Relaxed crystal structures

Fe4GeO8 (R3m), relaxed in r2SCAN+U:
{"group": "R3m", "cell": {"a": 6.272, "c": 21.929}, "sites": [["Fe", "3a", 0, 0, 0.9724], ["Fe", "9b", 0.5015, 0.4985, 0.0323], ["Ge", "3a", 0, 0, 0.8127], ["O", "3a", 0, 0, 0.3432], ["O", "9b", 0.8346, 0.1654, 0.003], ["O", "9b", 0.5178, 0.4822, 0.1145], ["O", "3a", 0, 0, 0.8909]]}

Fe2O3 (P-6m2), relaxed in r2SCAN+U:
{"group": "P-6m2", "cell": {"a": 6.252, "c": 9.713}, "sites": [["Fe", "2g", 0, 0, 0.1827], ["Fe", "6n", 0.5007, 0.4993, 0.3174], ["O", "1a", 0, 0, 0], ["O", "6n", 0.8345, 0.1655, 0.2532], ["O", "2h", "1/3", "2/3", 0.2565], ["O", "3k", 0.5022, 0.4978, 0.5]]}

Fe4Ge3O12 (P1), relaxed in r2SCAN+U:
{"group": "P1", "cell": {"a": 5.727, "b": 5.774, "c": 7.14, "alpha": 113.82, "beta": 97.34, "gamma": 103.58}, "sites": [["Fe", "1a", 0, 0, 0], ["Fe", "1a", 0.0137, 0.5149, 0.0228], ["Fe", "1a", 0.4303, 0.5375, 0.8616], ["Fe", "1a", 0.5203, 0.1936, 0.1298], ["Ge", "1a", 0.0075, 0.5112, 0.5165], ["Ge", "1a", 0.0183, 0.0268, 0.5148], ["Ge", "1a", 0.4534, 0.8698, 0.518], ["O", "1a", 0.0212, 0.3655, 0.7092], ["O", "1a", 0.0599, 0.1847, 0.3326], ["O", "1a", 0.1195, 0.7116, 0.3469], ["O", "1a", 0.2925, 0.8408, 0.0367], ["O", "1a", 0.2949, 0.3519, 0.0385], ["O", "1a", 0.3703, 0.6599, 0.6356], ["O", "1a", 0.3771, 0.1651, 0.6363], ["O", "1a", 0.6832, 0.8805, 0.3901], ["O", "1a", 0.6863, 0.3935, 0.4022], ["O", "1a", 0.774, 0.1987, 0.9816], ["O", "1a", 0.7737, 0.6858, 0.9738], ["O", "1a", 0.9886, 0.8544, 0.6895]]}

Fe4Hf3O12 (R3m), relaxed in r2SCAN+U:
{"group": "R3m", "cell": {"a": 6.604, "c": 18.287}, "sites": [["Fe", "3a", 0, 0, 0], ["Fe", "9b", 0.498, 0.502, 0.0017], ["Hf", "9b", 0.8334, 0.1666, 0.1662], ["O", "3a", 0, 0, 0.348], ["O", "9b", 0.8356, 0.1644, 1.0027], ["O", "3a", 0, 0, 0.1117], ["O", "9b", 0.5185, 0.4815, 0.1128], ["O", "3a", 0, 0, 0.8914], ["O", "9b", 0.4783, 0.5217, 0.8938]]}

Fe4GeO8 (P-6m2), relaxed in r2SCAN+U:
{"group": "P-6m2", "cell": {"a": 6.269, "c": 14.583}, "sites": [["Fe", "2g", 0, 0, 0.1217], ["Fe", "6n", 0.5015, 0.4985, 0.2123], ["Ge", "2i", "2/3", "1/3", 0.3829], ["O", "1a", 0, 0, 0], ["O", "6n", 0.8338, 0.1662, 0.1671], ["O", "2h", "1/3", "2/3", 0.1777], ["O", "6n", 0.5179, 0.4821, 0.3358], ["O", "1f", "2/3", "1/3", 0.5]]}

Fe2O3 (P-6m2), relaxed in HSE06:
{"group": "P-6m2", "cell": {"a": 6.24, "c": 9.666}, "sites": [["Fe", "2g", 0, 0, 0.1827], ["Fe", "6n", 0.5008, 0.4992, 0.3176], ["O", "1a", 0, 0, 0], ["O", "6n", 0.8345, 0.1655, 0.2534], ["O", "2h", "1/3", "2/3", 0.2579], ["O", "3k", 0.5025, 0.4975, 0.5]]}

Fe2GeO5 (Pbam), relaxed in r2SCAN+U:
{"group": "Pbam", "cell": {"a": 7.882, "b": 8.112, "c": 6.245}, "sites": [["Fe", "4e", 0, 0, 0.2543], ["Fe", "4h", 0.1463, 0.3349, 0.5], ["Ge", "4g", 0.1478, 0.3412, 0], ["O", "4h", 0.3648, 0.4196, 0.5], ["O", "4g", 0.3535, 0.4223, 0], ["O", "8i", 0.1245, 0.2204, 0.232], ["O", "2c", 0, 0.5, 0], ["O", "2d", 0, 0.5, 0.5]]}
